Relaxed surfaces of HfSiGe (Cmcm)

Miller indices refer to the conventional cell with roughly a = 3.7 Å, b = 15.1 Å, c = 3.7 Å. A slab's termination, or an adsorbate's site, needn't be the most stable one. Unless it was free, the lattice is the bulk crystal's, which may come from another functional.

A (010) slab with H added as an adsorbate (16 Ge, 1 H, 16 Hf and 16 Si atoms), relaxed in r2SCAN with the first 24 atoms held:
49
Lattice="0 7.4208 0 -7.3807 -3.7104 0 0 0 28.1584" pbc="T T F"
Ge -6.458 0 6.38
Ge -2.768 0 6.38
Ge -6.458 3.71 6.38
Ge -2.768 3.71 6.38
Hf -4.613 -1.855 7.028
Hf -4.613 1.855 7.028
Hf -0.923 1.855 7.028
Hf -0.923 5.566 7.028
Si -6.458 -1.855 9.115
Si -4.613 0 9.108
Si -0.923 0 9.108
Si -6.458 1.855 9.115
Si -2.768 1.855 9.115
Si -4.613 3.71 9.108
Si -0.923 3.71 9.108
Si -2.768 5.566 9.115
Hf -6.458 0 11.213
Hf -2.768 0 11.213
Hf -6.458 3.71 11.213
Hf -2.768 3.71 11.213
Ge -4.613 -1.855 11.932
Ge -4.613 1.855 11.932
Ge -0.923 1.855 11.932
Ge -0.923 5.566 11.932
Ge -6.459 -1.852 13.728
Ge -6.459 1.851 13.728
Ge -2.767 1.851 13.728
Ge -2.767 5.569 13.727
Hf -4.614 0 14.439
Hf -0.917 0 14.437
Hf -4.613 3.71 14.429
Hf -0.929 3.71 14.437
Si -4.614 -1.852 16.544
Si -4.614 1.852 16.544
Si -0.924 1.855 16.54
Si -0.924 5.565 16.541
Si -6.468 0 16.551
Si -2.759 0 16.551
Si -6.459 3.711 16.551
Si -2.769 3.71 16.551
Hf -6.45 -1.86 18.624
Hf -6.449 1.86 18.624
Hf -2.779 1.861 18.624
Hf -2.779 5.56 18.624
Ge -0.918 0 19.241
Ge -0.929 3.71 19.241
Ge -4.614 0 19.29
Ge -4.614 3.71 19.775
H -4.612 3.708 21.325

A (010) slab (16 Ge, 16 Hf and 16 Si atoms), relaxed in r2SCAN with the first 24 atoms held:
48
Lattice="0 7.4208 0 -7.3807 -3.7104 0 0 0 28.1584" pbc="T T F"
Ge -6.458 0 6.38
Ge -2.768 0 6.38
Ge -6.458 3.71 6.38
Ge -2.768 3.71 6.38
Hf -4.613 -1.855 7.028
Hf -4.613 1.855 7.028
Hf -0.923 1.855 7.028
Hf -0.923 5.566 7.028
Si -6.458 -1.855 9.115
Si -4.613 0 9.108
Si -0.923 0 9.108
Si -6.458 1.855 9.115
Si -2.768 1.855 9.115
Si -4.613 3.71 9.108
Si -0.923 3.71 9.108
Si -2.768 5.566 9.115
Hf -6.458 0 11.213
Hf -2.768 0 11.213
Hf -6.458 3.71 11.213
Hf -2.768 3.71 11.213
Ge -4.613 -1.855 11.932
Ge -4.613 1.855 11.932
Ge -0.923 1.855 11.932
Ge -0.923 5.566 11.932
Ge -6.458 -1.855 13.728
Ge -6.458 1.856 13.728
Ge -2.768 1.856 13.728
Ge -2.768 5.566 13.728
Hf -4.613 0 14.446
Hf -0.923 0 14.447
Hf -4.613 3.711 14.447
Hf -0.921 3.711 14.446
Si -4.613 -1.854 16.544
Si -4.613 1.855 16.544
Si -0.922 1.856 16.544
Si -0.922 5.566 16.544
Si -6.456 0 16.55
Si -2.77 0 16.55
Si -6.46 3.711 16.551
Si -2.766 3.711 16.551
Hf -6.459 -1.855 18.632
Hf -6.459 1.856 18.632
Hf -2.767 1.856 18.632
Hf -2.767 5.566 18.632
Ge -4.613 0 19.273
Ge -0.924 0 19.278
Ge -4.614 3.711 19.279
Ge -0.921 3.711 19.278
